Relaxed surfaces of HfTaN3 (Pnma)

Miller indices refer to the conventional cell with roughly a = 5.7 Å, b = 3.1 Å, c = 12.0 Å. A slab's termination, or an adsorbate's site, needn't be the most stable one. Unless it was free, the lattice is the bulk crystal's, which may come from another functional.

A (100) slab (8 Hf, 24 N and 8 Ta atoms), relaxed in r2SCAN:
40
Lattice="3.0743 0 0 0 12.0294 0 0 0 26.0781" pbc="T T F"
N 0.769 7.6 7.707
N 0.769 2.321 8.047
N 2.306 11.226 8.06
Hf 0.769 9.659 8.444
Ta 2.306 6.772 8.7
Ta 0.769 0.573 8.823
Hf 2.306 3.39 9.037
N 0.769 5.159 8.97
N 2.306 8.674 9.568
N 2.306 1.159 10.049
N 0.769 10.734 10.48
N 0.769 3.397 10.821
N 2.306 6.634 10.864
Hf 0.769 8.398 11.227
Ta 0.769 5.27 11.506
Ta 2.306 11.38 11.647
Hf 2.306 2.419 12.027
N 0.769 0.752 12.29
N 2.306 9.386 12.346
N 2.306 4.726 12.754
N 0.769 7.304 13.324
N 0.769 2.644 13.732
N 2.306 11.278 13.788
Hf 0.769 9.611 14.051
Ta 0.769 0.649 14.431
Ta 2.306 6.76 14.572
Hf 2.306 3.632 14.852
N 0.769 5.396 15.214
N 2.306 8.632 15.257
N 2.306 1.295 15.598
N 0.769 10.87 16.029
N 0.769 3.356 16.51
Hf 0.769 8.639 17.042
N 2.306 6.87 17.108
Ta 2.306 11.456 17.255
Ta 0.769 5.258 17.378
Hf 2.306 2.37 17.634
N 0.769 0.803 18.018
N 2.306 9.709 18.031
N 2.306 4.429 18.371
